Relaxed surfaces of PtRhO2 (R-3m)

Miller indices refer to the conventional cell with roughly a = 3.0 Å, c = 18.4 Å. A slab's termination, or an adsorbate's site, needn't be the most stable one. Unless it was free, the lattice is the bulk crystal's, which may come from another functional.

A (10-14) slab (8 O, 4 Pt and 4 Rh atoms), relaxed in r2SCAN:
16
Lattice="3.0006 0 0 0 7.007 0 0 0 23.6598" pbc="T T F"
O 0 6.086 7.183
Rh 1.5 5.936 8.286
Pt 1.5 3.493 8.925
O 1.5 1.54 9.403
O 0 6.187 9.722
Rh 0 0.98 10.608
Pt 0 4.523 10.881
O 0 2.709 11.764
O 1.5 0.443 11.896
Pt 1.5 5.636 12.778
Rh 1.5 2.172 13.052
O 1.5 3.972 13.937
O 0 1.612 14.257
Pt 0 6.666 14.735
Rh 0 4.223 15.374
O 1.5 4.073 16.477

A (10-14) slab with H2O added as an adsorbate (2 H, 17 O, 8 Pt and 8 Rh atoms), relaxed in r2SCAN with the first 16 atoms held:
35
Lattice="6.0013 0 0 0 7.007 0 0 0 23.6598" pbc="T T F"
O 0 6.086 5.933
O 3.001 6.086 5.933
Rh 1.5 5.936 7.036
Rh 4.501 5.936 7.036
Pt 1.5 3.493 7.675
Pt 4.501 3.493 7.675
O 1.5 1.54 8.153
O 4.501 1.54 8.153
O 0 6.187 8.472
O 3.001 6.187 8.472
Rh 0 0.98 9.358
Rh 3.001 0.98 9.358
Pt 0 4.523 9.631
Pt 3.001 4.523 9.631
O 0 2.709 10.514
O 3.001 2.709 10.514
O 1.505 0.442 10.649
O 4.492 0.452 10.652
Pt 1.522 5.639 11.536
Pt 4.462 5.654 11.544
Rh 1.503 2.166 11.799
Rh 4.5 2.176 11.801
O 1.509 3.969 12.689
O 4.494 3.982 12.688
O 0 1.592 12.995
O 3.006 1.62 13.01
Pt 5.993 6.641 13.468
Pt 3.028 6.65 13.544
Rh 0.005 4.206 14.115
Rh 3.007 4.182 14.123
O 4.511 4 15.226
O 1.504 3.998 15.253
H 2.228 1.41 15.54
O 2.604 0.522 15.638
H 1.937 6.994 16.085

A (10-14) slab with NH3 added as an adsorbate (3 H, 1 N, 16 O, 8 Pt and 8 Rh atoms), relaxed in r2SCAN with the first 16 atoms held:
36
Lattice="6.0013 0 0 0 7.007 0 0 0 23.6598" pbc="T T F"
O 0 6.086 5.933
O 3.001 6.086 5.933
Rh 1.5 5.936 7.036
Rh 4.501 5.936 7.036
Pt 1.5 3.493 7.675
Pt 4.501 3.493 7.675
O 1.5 1.54 8.153
O 4.501 1.54 8.153
O 0 6.187 8.472
O 3.001 6.187 8.472
Rh 0 0.98 9.358
Rh 3.001 0.98 9.358
Pt 0 4.523 9.631
Pt 3.001 4.523 9.631
O 0 2.709 10.514
O 3.001 2.709 10.514
O 1.492 0.448 10.654
O 4.515 0.458 10.658
Pt 1.467 5.649 11.546
Pt 4.56 5.666 11.557
Rh 1.498 2.173 11.802
Rh 4.503 2.184 11.803
O 1.493 3.977 12.694
O 4.515 3.989 12.697
O 3.002 1.597 12.997
O 5.995 1.647 13.02
Pt 3.015 6.642 13.463
Pt 5.975 6.666 13.598
Rh 0.001 4.178 14.133
Rh 2.998 4.216 14.119
O 4.493 3.992 15.244
O 1.505 4.018 15.277
H 0.782 1.358 15.475
N 0.308 0.461 15.561
H 5.42 0.618 16.022
H 0.864 6.833 16.124

A (10-14) slab with NH3 added as an adsorbate (3 H, 1 N, 16 O, 8 Pt and 8 Rh atoms), relaxed in r2SCAN with the first 16 atoms held:
36
Lattice="6.0013 0 0 0 7.007 0 0 0 23.6598" pbc="T T F"
O 0 6.086 5.933
O 3.001 6.086 5.933
Rh 1.5 5.936 7.036
Rh 4.501 5.936 7.036
Pt 1.5 3.493 7.675
Pt 4.501 3.493 7.675
O 1.5 1.54 8.153
O 4.501 1.54 8.153
O 0 6.187 8.472
O 3.001 6.187 8.472
Rh 0 0.98 9.358
Rh 3.001 0.98 9.358
Pt 0 4.523 9.631
Pt 3.001 4.523 9.631
O 0 2.709 10.514
O 3.001 2.709 10.514
O 4.501 0.437 10.646
O 1.5 0.461 10.659
Pt 4.501 5.627 11.525
Pt 1.5 5.671 11.567
Rh 1.5 2.186 11.799
Rh 4.501 2.162 11.801
O 1.5 3.99 12.699
O 4.501 3.964 12.686
O 0.012 1.614 13.003
O 2.988 1.614 13.003
Pt 0.013 6.648 13.501
Pt 2.988 6.648 13.501
Rh 3.01 4.198 14.12
Rh 5.992 4.198 14.12
O 1.5 3.991 15.214
O 4.501 4.092 15.291
N 4.501 0.446 15.475
H 3.692 1.037 15.641
H 5.31 1.037 15.641
H 4.501 6.681 16.132
